Relaxed structures: I4/mmm Sr2TiO4(001) on R-3c LaAlO3(01-12)

2 cells of Sr2TiO4(001) on 1 of LaAlO3(01-12), with [110] along [01-1-1]; the film is strained by −2.5% and −2.7% in the plane and +1.9% along its normal. The learned potential PET-MAD placed the film on the substrate, for up to three pairs of terminations. DFT then relaxed up to 6 Å on each side of the interface, with the rest of the substrate held and the rest of the film rigid, and the same atoms of each slab alone.

The interface (10 Al, 10 La, 54 O, 12 Sr and 6 Ti atoms), relaxed in r2SCAN+rVV10:
92
Lattice="5.3394 0 0 0 5.3496 0 0 0 51.2" pbc="T T F"
O 5.307 0.325 6.529
La 5.307 2.429 6.801
O 1.272 3.896 8.322
O 3.967 3.921 8.312
Al 5.299 5.266 8.321
O 1.316 1.389 8.562
O 3.975 1.41 8.565
Al 2.634 2.71 8.646
La 2.624 0.03 10.261
O 5.309 5.194 10.293
La 5.296 2.684 10.386
O 2.642 2.849 10.414
O 3.899 1.262 12.134
O 1.229 1.413 12.134
Al 5.309 0 12.24
Al 2.639 2.675 12.24
O 4.049 3.937 12.347
O 1.38 4.087 12.347
La 2.644 0 14.13
O 5.314 0.15 14.13
O 2.644 2.524 14.13
La 5.314 2.675 14.13
O 1.239 3.937 15.913
O 3.909 4.087 15.913
Al 5.319 0 16.02
Al 2.649 2.675 16.02
O 1.39 1.262 16.126
O 4.06 1.413 16.126
La 2.654 0 17.909
La 5.324 2.675 17.909
O 2.654 2.825 17.909
O 5.324 5.199 17.909
O 3.919 1.262 19.692
O 1.249 1.413 19.692
Al 5.328 0.004 19.814
Al 2.66 2.674 19.777
O 4.066 3.947 19.909
O 1.396 4.093 19.924
O 2.663 2.506 21.624
La 0.002 2.673 21.653
O 5.325 0.155 21.753
La 2.672 5.334 21.788
Al 2.667 2.656 23.389
O 1.333 3.951 23.476
O 3.983 3.963 23.484
Al 5.335 0.029 23.719
O 1.338 1.423 23.717
O 4.009 1.437 23.716
La 0 2.77 25.236
O 5.338 5.098 25.528
O 0.011 2.598 27.693
Sr 0.006 5.296 27.881
O 2.677 5.274 27.959
Sr 2.677 2.596 28.067
Ti 2.679 5.274 29.821
O 1.243 1.184 29.874
O 3.92 1.38 29.882
O 1.443 3.82 29.886
O 4.122 4.021 29.87
Ti 0.01 2.602 29.963
Sr 2.68 2.597 31.789
Sr 0.011 5.274 31.769
O 0.009 2.6 31.906
O 2.682 5.273 31.931
O 2.68 2.594 34.27
O 0.01 5.269 34.27
Sr 0.011 2.598 34.406
Sr 2.681 5.273 34.406
O 1.346 1.258 36.294
O 4.014 1.257 36.293
Ti 2.681 2.596 36.293
O 1.345 3.932 36.293
O 4.015 3.932 36.294
Ti 0.011 5.271 36.293
Sr 0.011 2.597 38.18
Sr 2.68 5.272 38.18
O 2.68 2.596 38.319
O 0.01 5.271 38.319
O 0.008 2.593 40.679
O 2.678 5.268 40.679
Sr 2.682 2.599 40.813
Sr 0.012 5.274 40.813
O 1.343 1.256 42.705
O 4.014 1.256 42.706
Ti 0.012 2.597 42.719
O 1.344 3.931 42.706
O 4.012 3.931 42.705
Ti 2.681 5.272 42.719
Sr 2.684 2.6 44.555
Sr 0.014 5.275 44.555
O 0.008 2.593 44.695
O 2.678 5.268 44.695

The strained slab of I4/mmm Sr2TiO4(001) alone (24 O, 12 Sr and 6 Ti atoms), relaxed in r2SCAN+rVV10:
42
Lattice="5.3394 0 0 0 5.3496 0 0 0 30.24" pbc="T T F"
O 0.017 2.578 6.712
O 2.687 5.251 6.712
Sr 2.689 2.58 6.82
Sr 0.017 5.254 6.819
O 1.173 1.061 8.7
O 3.843 1.418 8.701
Ti 0.018 2.579 8.693
O 1.53 3.736 8.701
O 4.199 4.093 8.701
Ti 2.687 5.254 8.693
Sr 2.688 2.579 10.627
Sr 0.017 5.253 10.627
O 0.017 2.577 10.736
O 2.686 5.253 10.736
O 2.687 2.576 13.109
O 0.017 5.251 13.109
Sr 0.018 2.579 13.246
Sr 2.688 5.254 13.246
O 1.353 1.239 15.134
O 4.022 1.239 15.133
Ti 2.688 2.578 15.133
O 1.352 3.914 15.133
O 4.023 3.914 15.134
Ti 0.018 5.253 15.133
Sr 0.018 2.579 17.02
Sr 2.688 5.254 17.02
O 2.687 2.578 17.159
O 0.018 5.253 17.159
O 0.015 2.575 19.519
O 2.685 5.25 19.519
Sr 2.689 2.581 19.653
Sr 0.019 5.256 19.653
O 1.35 1.237 21.545
O 4.021 1.238 21.546
O 1.351 3.913 21.546
O 4.019 3.912 21.545
Ti 0.019 2.579 21.559
Ti 2.689 5.253 21.559
Sr 2.691 2.582 23.395
Sr 0.021 5.256 23.395
O 0.015 2.575 23.535
O 2.685 5.249 23.535
